Relaxed structures from a DFT study of Os on Cu's site at the 1/2⟨110⟩ edge dislocation in Cu (Fm-3m)

They can include metastable forms and reference structures, such as a clean host or a free molecule. Learned potentials proposed many of the starting structures, and made any amorphous part.

The defect in the dipole's cell (Cu743Os), relaxed in PBEsol with the first 506 atoms held:
744
Lattice="39.2928 0 0 0.0652 24.6673 2.1821 0 0 8.7284" pbc="T T T"
Cu 5.089 1.185 0.643
Cu 7.713 1.241 0.63
Cu 12.999 1.242 0.629
Cu 15.63 1.194 0.639
Cu 10.354 1.254 0.627
Cu 18.799 7.198 0.646
Cu 23.487 0.863 0.704
Cu 20.872 0.974 0.684
Cu 18.251 1.096 0.66
Cu 4.413 7.314 0.707
Cu 16.393 7.328 0.745
Cu 6.801 7.376 0.841
Cu 14.007 7.36 0.882
Cu 9.194 7.347 0.952
Cu 11.606 7.337 0.968
Cu 11.69 3.262 1.247
Cu 1.09 3.043 1.344
Cu 19.637 3.057 1.338
Cu 3.714 3.163 1.313
Cu 6.355 3.248 1.277
Cu 14.358 3.248 1.267
Cu 17.007 3.177 1.303
Cu 9.016 3.266 1.251
Cu 25.071 9.005 1.345
Cu 27.552 8.967 1.328
Cu 30.038 8.955 1.322
Cu 32.524 8.962 1.328
Cu 35.009 8.998 1.342
Cu 27.433 2.8 1.384
Cu 22.25 2.94 1.364
Cu 24.846 2.852 1.379
Cu 22.6 9.085 1.366
Cu 37.483 9.075 1.36
Cu 0.648 9.191 1.385
Cu 20.147 9.207 1.397
Cu 3.089 9.328 1.43
Cu 17.708 9.346 1.448
Cu 22.742 15.31 1.433
Cu 5.526 9.432 1.498
Cu 15.269 9.433 1.52
Cu 20.303 15.45 1.482
Cu 5.437 15.64 1.531
Cu 15.375 15.643 1.532
Cu 17.848 15.568 1.511
Cu 7.921 15.679 1.546
Cu 12.893 15.679 1.548
Cu 10.399 9.442 1.607
Cu 12.832 9.444 1.587
Cu 7.966 9.455 1.571
Cu 10.407 15.689 1.554
Cu 10.356 5.27 1.825
Cu 13.034 5.269 1.841
Cu 4.961 5.233 1.935
Cu 15.742 5.24 1.909
Cu 7.671 5.276 1.856
Cu 21.044 5.02 2.031
Cu 38.989 5.01 2.039
Cu 2.3 5.124 2.001
Cu 18.425 5.138 1.986
Cu 28.745 4.833 2.072
Cu 31.298 4.831 2.073
Cu 23.625 4.925 2.056
Cu 26.189 4.862 2.068
Cu 33.853 4.858 2.071
Cu 36.414 4.918 2.061
Cu 23.883 11.112 2.106
Cu 26.346 11.054 2.075
Cu 21.429 11.22 2.137
Cu 24.061 17.325 2.143
Cu 1.818 11.341 2.164
Cu 18.982 11.357 2.171
Cu 4.266 11.46 2.203
Cu 6.72 11.522 2.248
Cu 16.533 11.468 2.212
Cu 21.652 17.459 2.234
Cu 24.803 23.457 2.235
Cu 22.181 23.559 2.213
Cu 19.561 23.681 2.189
Cu 3.9 23.779 2.171
Cu 16.947 23.789 2.17
Cu 6.506 23.856 2.16
Cu 9.114 23.892 2.158
Cu 11.727 23.894 2.159
Cu 14.338 23.862 2.16
Cu 9.175 11.532 2.286
Cu 11.625 11.528 2.291
Cu 14.078 11.518 2.26
Cu 19.193 17.585 2.266
Cu 6.636 17.729 2.274
Cu 14.188 17.732 2.275
Cu 16.699 17.677 2.273
Cu 9.154 17.755 2.276
Cu 11.671 17.755 2.277
Cu 3.779 1.138 2.835
Cu 6.399 1.22 2.817
Cu 14.316 1.224 2.814
Cu 16.941 1.15 2.831
Cu 9.031 1.251 2.81
Cu 11.678 1.251 2.809
Cu 24.998 6.94 2.784
Cu 27.512 6.899 2.781
Cu 30.03 6.886 2.78
Cu 32.547 6.896 2.782
Cu 35.064 6.934 2.784
Cu 22.495 7.017 2.787
Cu 37.572 7.008 2.784
Cu 0.765 7.115 2.794
Cu 20.02 7.13 2.805
Cu 3.209 7.248 2.841
Cu 25.143 13.148 2.826
Cu 24.791 0.82 2.893
Cu 22.18 0.915 2.877
Cu 19.562 1.036 2.854
Cu 17.591 7.269 2.869
Cu 22.69 13.235 2.871
Cu 20.244 13.369 2.907
Cu 3.01 13.484 2.937
Cu 17.794 13.494 2.938
Cu 5.608 7.36 2.953
Cu 15.2 7.36 2.996
Cu 5.47 13.57 2.965
Cu 7.936 13.607 2.993
Cu 10.403 13.612 3.007
Cu 12.869 13.604 2.997
Cu 15.334 13.572 2.97
Cu 20.692 19.578 3.042
Cu 18.099 19.684 3.009
Cu 5.306 19.753 2.991
Cu 7.864 19.8 2.985
Cu 10.417 19.815 2.985
Cu 12.971 19.803 2.987
Cu 15.529 19.76 2.993
Cu 12.81 7.347 3.118
Cu 7.995 7.365 3.088
Cu 23.334 19.458 3.099
Cu 10.399 7.336 3.155
Cu 7.683 3.263 3.444
Cu 10.353 3.264 3.428
Cu 13.026 3.259 3.437
Cu 20.946 2.996 3.534
Cu 2.4 3.104 3.512
Cu 18.324 3.12 3.504
Cu 5.032 3.214 3.477
Cu 15.685 3.222 3.467
Cu 23.833 9.04 3.537
Cu 26.311 8.982 3.518
Cu 28.795 8.958 3.506
Cu 31.281 8.956 3.506
Cu 33.767 8.975 3.517
Cu 36.248 9.031 3.533
Cu 26.14 2.821 3.565
Cu 23.549 2.892 3.555
Cu 21.371 9.142 3.562
Cu 38.715 9.129 3.553
Cu 1.87 9.259 3.587
Cu 18.926 9.278 3.602
Cu 4.307 9.389 3.643
Cu 23.96 15.253 3.582
Cu 21.523 15.38 3.643
Cu 14.05 9.445 3.74
Cu 16.489 9.4 3.664
Cu 6.747 9.452 3.719
Cu 19.077 15.513 3.68
Cu 4.199 15.605 3.705
Cu 16.613 15.611 3.704
Cu 6.678 15.664 3.721
Cu 9.164 15.687 3.733
Cu 11.65 15.686 3.735
Cu 14.135 15.665 3.723
Cu 22.108 21.536 3.732
Cu 19.487 21.659 3.703
Cu 6.545 21.821 3.673
Cu 14.296 21.827 3.674
Cu 16.885 21.76 3.683
Cu 9.128 21.856 3.671
Cu 11.711 21.858 3.672
Cu 9.183 9.448 3.778
Cu 11.615 9.441 3.786
Cu 9.018 5.274 4.016
Cu 11.693 5.269 4.009
Cu 17.093 5.196 4.133
Cu 6.315 5.265 4.074
Cu 14.385 5.262 4.051
Cu 24.909 4.889 4.246
Cu 35.132 4.884 4.25
Cu 22.338 4.968 4.228
Cu 37.699 4.961 4.234
Cu 0.993 5.065 4.204
Cu 19.741 5.077 4.194
Cu 3.622 5.183 4.154
Cu 27.579 11.041 4.244
Cu 27.468 4.844 4.253
Cu 30.021 4.828 4.255
Cu 32.575 4.841 4.255
Cu 25.114 11.077 4.273
Cu 22.654 11.16 4.304
Cu 20.205 11.288 4.336
Cu 5.203 23.822 4.347
Cu 15.642 23.831 4.346
Cu 7.809 23.879 4.34
Cu 10.42 23.897 4.341
Cu 13.033 23.882 4.341
Cu 3.041 11.406 4.365
Cu 17.758 11.419 4.373
Cu 5.492 11.499 4.407
Cu 15.305 11.501 4.418
Cu 22.862 17.388 4.38
Cu 20.428 17.526 4.438
Cu 23.492 23.503 4.407
Cu 20.87 23.62 4.383
Cu 18.253 23.739 4.361
Cu 7.948 11.531 4.452
Cu 10.4 11.53 4.475
Cu 12.851 11.526 4.461
Cu 17.949 17.636 4.453
Cu 5.379 17.704 4.455
Cu 7.895 17.745 4.457
Cu 12.93 17.747 4.459
Cu 15.445 17.709 4.456
Cu 10.413 17.758 4.459
Cu 20.872 0.974 5.048
Cu 18.251 1.096 5.024
Cu 5.089 1.185 5.007
Cu 7.713 1.241 4.994
Cu 12.999 1.242 4.993
Cu 15.63 1.194 5.003
Cu 10.354 1.254 4.991
Cu 26.254 6.915 4.964
Cu 28.771 6.889 4.962
Cu 31.288 6.888 4.963
Cu 33.806 6.911 4.966
Cu 23.744 6.974 4.967
Cu 36.32 6.966 4.966
Cu 21.253 7.069 4.975
Cu 38.819 7.058 4.969
Cu 1.993 7.179 4.992
Cu 18.799 7.198 5.011
Cu 23.916 13.183 5.031
Cu 23.487 0.863 5.068
Cu 4.413 7.314 5.071
Cu 16.393 7.328 5.109
Cu 21.467 13.3 5.072
Cu 19.02 13.436 5.105
Cu 4.239 13.533 5.133
Cu 16.565 13.54 5.136
Cu 6.801 7.376 5.206
Cu 14.007 7.36 5.246
Cu 6.703 13.594 5.162
Cu 9.17 13.612 5.185
Cu 11.636 13.61 5.187
Cu 14.101 13.593 5.167
Cu 22.005 19.517 5.248
Cu 19.391 19.634 5.205
Cu 16.812 19.727 5.182
Cu 6.586 19.781 5.169
Cu 9.141 19.811 5.166
Cu 11.694 19.812 5.167
Cu 14.249 19.785 5.171
Cu 9.194 7.347 5.316
Cu 11.606 7.337 5.332
Cu 6.355 3.248 5.641
Cu 14.358 3.248 5.632
Cu 9.016 3.266 5.615
Cu 11.69 3.262 5.612
Cu 27.433 2.8 5.749
Cu 22.25 2.94 5.728
Cu 24.846 2.852 5.743
Cu 1.09 3.043 5.708
Cu 19.637 3.057 5.702
Cu 3.714 3.163 5.677
Cu 17.007 3.177 5.668
Cu 25.071 9.005 5.709
Cu 27.552 8.967 5.693
Cu 30.038 8.955 5.686
Cu 32.524 8.962 5.692
Cu 35.009 8.998 5.707
Cu 22.6 9.085 5.73
Cu 37.483 9.075 5.724
Cu 0.648 9.191 5.75
Cu 20.147 9.207 5.761
Cu 3.089 9.328 5.794
Cu 17.708 9.346 5.812
Cu 22.742 15.31 5.798
Cu 20.303 15.45 5.846
Cu 5.526 9.432 5.862
Cu 15.269 9.433 5.884
Cu 7.966 9.455 5.936
Cu 5.437 15.64 5.896
Cu 15.375 15.643 5.896
Cu 17.848 15.568 5.875
Cu 7.921 15.679 5.91
Cu 10.407 15.689 5.918
Cu 12.893 15.679 5.912
Cu 23.424 21.477 5.933
Cu 20.795 21.598 5.898
Cu 18.184 21.713 5.874
Cu 5.251 21.791 5.859
Cu 7.837 21.843 5.854
Cu 13.003 21.847 5.855
Cu 15.589 21.798 5.86
Cu 10.42 21.861 5.854
Cu 10.399 9.442 5.971
Cu 12.832 9.444 5.951
Cu 7.671 5.276 6.22
Cu 10.356 5.27 6.189
Cu 13.034 5.268 6.205
Cu 18.425 5.138 6.35
Cu 4.961 5.233 6.299
Cu 15.742 5.24 6.273
Cu 28.745 4.833 6.436
Cu 31.298 4.831 6.437
Cu 23.625 4.925 6.421
Cu 26.189 4.862 6.432
Cu 33.853 4.858 6.435
Cu 36.414 4.918 6.425
Cu 21.044 5.02 6.395
Cu 38.989 5.01 6.403
Cu 2.3 5.124 6.365
Cu 26.346 11.054 6.439
Cu 23.883 11.112 6.471
Cu 21.429 11.22 6.501
Cu 1.818 11.341 6.528
Cu 18.982 11.357 6.535
Cu 24.061 17.325 6.507
Cu 3.9 23.779 6.536
Cu 16.947 23.789 6.534
Cu 6.506 23.856 6.524
Cu 9.114 23.892 6.523
Cu 11.727 23.894 6.523
Cu 14.338 23.862 6.525
Cu 4.266 11.46 6.567
Cu 6.72 11.522 6.612
Cu 9.175 11.532 6.65
Cu 14.078 11.518 6.624
Cu 16.533 11.468 6.577
Cu 21.652 17.459 6.599
Cu 19.193 17.585 6.631
Cu 6.636 17.729 6.638
Cu 14.188 17.732 6.639
Cu 16.699 17.677 6.637
Cu 9.154 17.755 6.641
Cu 11.671 17.755 6.642
Cu 24.803 23.457 6.599
Cu 22.181 23.559 6.577
Cu 19.561 23.681 6.553
Cu 11.625 11.528 6.655
Cu 24.998 6.94 7.148
Cu 27.512 6.899 7.145
Cu 30.03 6.886 7.144
Cu 32.547 6.896 7.146
Cu 35.064 6.934 7.148
Cu 37.572 7.008 7.148
Cu 22.18 0.915 7.241
Cu 19.562 1.036 7.218
Cu 3.779 1.138 7.199
Cu 6.399 1.22 7.181
Cu 14.316 1.224 7.178
Cu 16.941 1.15 7.195
Cu 9.031 1.251 7.173
Cu 11.678 1.251 7.173
Cu 22.495 7.017 7.151
Cu 0.765 7.115 7.157
Cu 20.02 7.13 7.168
Cu 3.209 7.248 7.204
Cu 17.591 7.269 7.233
Cu 25.143 13.148 7.19
Cu 22.69 13.235 7.235
Cu 24.791 0.82 7.256
Cu 5.608 7.36 7.316
Cu 20.244 13.369 7.271
Cu 3.01 13.484 7.302
Cu 17.794 13.494 7.303
Cu 5.47 13.57 7.33
Cu 15.334 13.572 7.334
Cu 7.864 19.8 7.349
Cu 10.417 19.815 7.349
Cu 15.2 7.36 7.36
Cu 7.936 13.607 7.357
Cu 10.403 13.612 7.371
Cu 12.869 13.604 7.362
Cu 20.692 19.578 7.406
Cu 18.099 19.684 7.374
Cu 5.306 19.753 7.355
Cu 12.971 19.803 7.351
Cu 15.529 19.76 7.357
Cu 10.399 7.336 7.519
Cu 12.809 7.347 7.482
Cu 7.995 7.365 7.452
Cu 23.334 19.458 7.463
Cu 5.032 3.214 7.841
Cu 15.685 3.222 7.83
Cu 7.683 3.263 7.808
Cu 10.353 3.264 7.792
Cu 13.026 3.259 7.801
Cu 26.14 2.821 7.929
Cu 23.549 2.892 7.919
Cu 20.946 2.996 7.898
Cu 2.4 3.104 7.875
Cu 18.324 3.12 7.868
Cu 23.833 9.04 7.901
Cu 26.311 8.982 7.882
Cu 28.795 8.958 7.869
Cu 31.281 8.956 7.869
Cu 33.767 8.975 7.881
Cu 36.248 9.031 7.896
Cu 21.371 9.142 7.926
Cu 38.715 9.129 7.917
Cu 23.96 15.253 7.947
Cu 1.87 9.259 7.951
Cu 18.926 9.278 7.965
Cu 4.307 9.389 8.007
Cu 16.489 9.4 8.028
Cu 21.523 15.379 8.007
Cu 19.077 15.513 8.045
Cu 6.545 21.821 8.037
Cu 14.296 21.827 8.038
Cu 16.885 21.76 8.048
Cu 9.128 21.856 8.036
Cu 11.711 21.858 8.036
Cu 9.183 9.448 8.142
Cu 14.05 9.445 8.104
Cu 6.747 9.452 8.083
Cu 4.199 15.605 8.07
Cu 16.613 15.611 8.069
Cu 6.678 15.664 8.086
Cu 9.164 15.687 8.098
Cu 11.65 15.686 8.099
Cu 14.135 15.665 8.088
Cu 22.108 21.536 8.097
Cu 19.487 21.659 8.067
Cu 11.615 9.441 8.15
Cu 6.315 5.265 8.438
Cu 9.018 5.274 8.38
Cu 11.693 5.269 8.373
Cu 14.385 5.262 8.414
Cu 3.622 5.183 8.518
Cu 17.093 5.196 8.497
Cu 27.468 4.844 8.616
Cu 30.021 4.828 8.618
Cu 32.575 4.841 8.619
Cu 24.909 4.889 8.609
Cu 35.132 4.884 8.613
Cu 22.338 4.968 8.592
Cu 37.699 4.961 8.597
Cu 0.993 5.065 8.568
Cu 19.741 5.077 8.558
Cu 27.579 11.041 8.608
Cu 25.114 11.077 8.637
Cu 22.654 11.16 8.668
Cu 20.205 11.288 8.699
Cu 3.041 11.406 8.729
Cu 17.758 11.419 8.737
Cu 22.862 17.388 8.744
Cu 20.87 23.62 8.748
Cu 18.253 23.739 8.725
Cu 5.203 23.822 8.711
Cu 15.642 23.831 8.711
Cu 7.809 23.879 8.705
Cu 10.42 23.897 8.706
Cu 13.033 23.882 8.706
Cu 5.492 11.499 8.771
Cu 7.948 11.531 8.816
Cu 10.4 11.53 8.839
Cu 12.851 11.526 8.825
Cu 15.305 11.501 8.782
Cu 20.428 17.526 8.803
Cu 17.949 17.636 8.818
Cu 5.379 17.704 8.82
Cu 7.895 17.745 8.822
Cu 12.93 17.747 8.823
Cu 15.445 17.709 8.821
Cu 10.413 17.758 8.824
Cu 23.492 23.503 8.771
Cu 26.254 6.915 9.328
Cu 28.771 6.889 9.326
Cu 31.288 6.888 9.327
Cu 33.806 6.911 9.329
Cu 23.744 6.974 9.331
Cu 36.32 6.966 9.33
Cu 21.253 7.069 9.338
Cu 38.819 7.058 9.332
Cu 1.993 7.179 9.356
Cu 23.916 13.183 9.396
Cu 21.467 13.3 9.436
Cu 19.02 13.436 9.47
Cu 4.239 13.533 9.498
Cu 16.565 13.54 9.501
Cu 6.703 13.594 9.527
Cu 9.17 13.612 9.549
Cu 14.101 13.593 9.532
Cu 16.812 19.727 9.546
Cu 6.586 19.781 9.534
Cu 9.141 19.811 9.531
Cu 11.694 19.812 9.532
Cu 14.249 19.785 9.536
Cu 11.636 13.61 9.552
Cu 22.005 19.517 9.613
Cu 19.391 19.634 9.57
Cu 18.184 21.713 10.239
Cu 5.251 21.791 10.224
Cu 7.837 21.843 10.218
Cu 13.003 21.847 10.22
Cu 15.589 21.798 10.224
Cu 10.42 21.861 10.219
Cu 23.424 21.477 10.297
Cu 20.795 21.598 10.263
Cu 26.096 0.787 0.714
Cu 28.708 0.75 0.714
Cu 31.32 0.752 0.714
Cu 33.928 0.789 0.712
Cu 36.535 0.861 0.703
Cu 39.146 0.965 0.686
Cu 2.471 1.083 0.664
Cu 30.016 2.783 1.384
Cu 32.599 2.799 1.385
Cu 35.184 2.849 1.38
Cu 37.777 2.933 1.365
Cu 25.179 15.216 1.362
Cu 34.922 15.19 1.375
Cu 37.354 15.316 1.449
Cu 0.506 15.443 1.49
Cu 2.963 15.56 1.515
Cu 28.84 17.307 1.912
Cu 31.243 17.295 1.913
Cu 33.623 17.205 2.008
Cu 26.445 17.282 2.003
Cu 28.811 11.033 2.053
Cu 31.277 11.029 2.055
Cu 33.744 11.042 2.077
Cu 36.21 11.1 2.105
Cu 38.666 11.208 2.132
Cu 36.007 17.344 2.182
Cu 27.433 23.404 2.243
Cu 30.08 23.388 2.246
Cu 32.718 23.405 2.239
Cu 35.348 23.46 2.228
Cu 37.967 23.555 2.213
Cu 1.291 23.671 2.19
Cu 38.442 17.456 2.251
Cu 1.622 17.575 2.27
Cu 4.123 17.669 2.274
Cu 27.597 13.12 2.782
Cu 30.047 13.113 2.764
Cu 32.498 13.104 2.787
Cu 34.957 13.129 2.832
Cu 27.399 0.765 2.897
Cu 30.01 0.751 2.897
Cu 32.625 0.763 2.897
Cu 35.232 0.817 2.891
Cu 37.844 0.914 2.879
Cu 1.163 1.025 2.858
Cu 37.409 13.225 2.872
Cu 0.56 13.36 2.909
Cu 0.152 19.569 3.04
Cu 2.74 19.673 3.008
Cu 36.815 19.466 3.093
Os 34.132 19.35 3.163
Cu 26.041 19.385 3.181
Cu 28.745 19.376 3.225
Cu 31.431 19.375 3.216
Cu 39.08 2.988 3.539
Cu 26.4 15.201 3.505
Cu 28.835 15.204 3.454
Cu 31.267 15.199 3.459
Cu 33.701 15.171 3.52
Cu 28.723 2.789 3.567
Cu 31.308 2.785 3.567
Cu 33.891 2.819 3.564
Cu 36.478 2.885 3.557
Cu 36.144 15.235 3.596
Cu 38.577 15.376 3.651
Cu 1.733 15.504 3.686
Cu 38.047 21.538 3.731
Cu 1.362 21.65 3.705
Cu 3.96 21.751 3.683
Cu 24.743 21.429 3.768
Cu 27.402 21.386 3.798
Cu 30.074 21.384 3.806
Cu 32.742 21.398 3.797
Cu 35.421 21.451 3.769
Cu 27.642 17.296 4.127
Cu 30.054 17.309 4.083
Cu 32.468 17.291 4.141
Cu 30.044 11.031 4.232
Cu 32.511 11.033 4.247
Cu 34.978 11.064 4.274
Cu 37.44 11.149 4.299
Cu 0.596 11.274 4.33
Cu 34.848 17.229 4.32
Cu 25.255 17.289 4.256
Cu 37.241 17.386 4.405
Cu 0.386 17.519 4.445
Cu 26.116 23.424 4.423
Cu 28.751 23.397 4.428
Cu 31.395 23.398 4.428
Cu 34.035 23.43 4.419
Cu 36.664 23.51 4.406
Cu 39.28 23.615 4.386
Cu 2.597 23.728 4.362
Cu 2.869 17.627 4.455
Cu 28.824 13.117 4.949
Cu 2.472 1.084 5.029
Cu 26.37 13.128 4.984
Cu 31.273 13.11 4.953
Cu 33.727 13.112 4.992
Cu 36.184 13.167 5.037
Cu 31.321 0.748 5.079
Cu 26.095 0.787 5.078
Cu 28.706 0.751 5.079
Cu 33.929 0.785 5.075
Cu 36.534 0.857 5.067
Cu 39.147 0.964 5.051
Cu 38.631 13.292 5.073
Cu 1.785 13.425 5.106
Cu 38.153 19.513 5.242
Cu 1.456 19.624 5.204
Cu 4.027 19.717 5.18
Cu 24.678 19.411 5.321
Cu 35.502 19.396 5.32
Cu 27.388 19.376 5.391
Cu 30.067 19.374 5.408
Cu 32.754 19.372 5.394
Cu 30.05 15.204 5.629
Cu 30.016 2.783 5.749
Cu 32.599 2.798 5.749
Cu 35.184 2.847 5.744
Cu 37.776 2.932 5.73
Cu 25.179 15.216 5.726
Cu 27.617 15.199 5.654
Cu 32.482 15.187 5.664
Cu 34.925 15.187 5.751
Cu 37.359 15.305 5.809
Cu 0.506 15.442 5.853
Cu 2.963 15.559 5.879
Cu 36.734 21.475 5.928
Cu 0.06 21.593 5.902
Cu 2.663 21.704 5.875
Cu 26.07 21.399 5.967
Cu 28.737 21.383 5.989
Cu 31.406 21.382 5.987
Cu 34.086 21.39 5.956
Cu 28.842 17.306 6.273
Cu 31.252 17.296 6.278
Cu 28.811 11.034 6.417
Cu 31.277 11.031 6.419
Cu 33.745 11.044 6.441
Cu 26.446 17.282 6.368
Cu 33.645 17.26 6.404
Cu 36.21 11.1 6.47
Cu 38.665 11.21 6.497
Cu 36.039 17.315 6.546
Cu 38.455 17.456 6.614
Cu 1.626 17.576 6.637
Cu 4.124 17.669 6.637
Cu 27.431 23.405 6.61
Cu 30.074 23.392 6.61
Cu 32.722 23.398 6.603
Cu 35.347 23.452 6.592
Cu 37.969 23.554 6.576
Cu 1.293 23.673 6.557
Cu 27.596 13.118 7.145
Cu 30.047 13.114 7.126
Cu 37.84 0.909 7.241
Cu 1.162 1.024 7.222
Cu 32.5 13.109 7.152
Cu 34.957 13.13 7.201
Cu 37.407 13.229 7.238
Cu 30.014 0.746 7.26
Cu 27.401 0.764 7.261
Cu 32.625 0.762 7.258
Cu 35.231 0.816 7.254
Cu 0.56 13.359 7.272
Cu 0.159 19.57 7.404
Cu 2.742 19.674 7.373
Cu 26.037 19.385 7.545
Cu 34.128 19.374 7.521
Cu 36.829 19.453 7.455
Cu 28.731 19.375 7.59
Cu 31.408 19.367 7.581
Cu 28.83 15.201 7.816
Cu 31.26 15.19 7.82
Cu 28.724 2.787 7.93
Cu 31.308 2.785 7.931
Cu 33.891 2.818 7.929
Cu 36.478 2.885 7.92
Cu 39.078 2.986 7.902
Cu 26.398 15.2 7.87
Cu 33.7 15.183 7.885
Cu 36.142 15.244 7.965
Cu 38.577 15.376 8.017
Cu 3.959 21.751 8.049
Cu 1.732 15.505 8.051
Cu 24.745 21.429 8.134
Cu 32.752 21.374 8.148
Cu 35.408 21.427 8.118
Cu 38.04 21.531 8.096
Cu 1.363 21.651 8.069
Cu 27.401 21.387 8.163
Cu 30.076 21.378 8.171
Cu 30.043 17.306 8.445
Cu 27.639 17.295 8.492
Cu 32.443 17.266 8.502
Cu 30.042 11.029 8.595
Cu 32.511 11.03 8.61
Cu 34.979 11.062 8.638
Cu 25.253 17.288 8.621
Cu 34.834 17.271 8.648
Cu 37.44 11.15 8.664
Cu 0.596 11.276 8.694
Cu 39.276 23.612 8.748
Cu 2.598 23.729 8.728
Cu 37.233 17.387 8.771
Cu 0.384 17.52 8.813
Cu 2.871 17.626 8.82
Cu 26.115 23.425 8.788
Cu 28.754 23.393 8.792
Cu 31.403 23.389 8.789
Cu 34.035 23.42 8.779
Cu 36.656 23.5 8.767
Cu 26.37 13.128 9.348
Cu 28.821 13.116 9.314
Cu 31.269 13.1 9.315
Cu 33.728 13.107 9.354
Cu 36.185 13.17 9.401
Cu 38.631 13.295 9.439
Cu 1.784 13.425 9.47
Cu 4.026 19.717 9.545
Cu 38.142 19.511 9.61
Cu 1.452 19.624 9.568
Cu 24.68 19.412 9.686
Cu 32.765 19.353 9.721
Cu 35.486 19.412 9.65
Cu 27.391 19.376 9.757
Cu 30.073 19.373 9.775
Cu 27.616 15.199 10.02
Cu 30.047 15.2 9.994
Cu 32.473 15.161 10.022
Cu 2.659 21.703 10.241
Cu 26.073 21.399 10.333
Cu 31.413 21.376 10.34
Cu 34.081 21.4 10.319
Cu 36.732 21.483 10.287
Cu 0.054 21.591 10.263
Cu 28.741 21.381 10.352
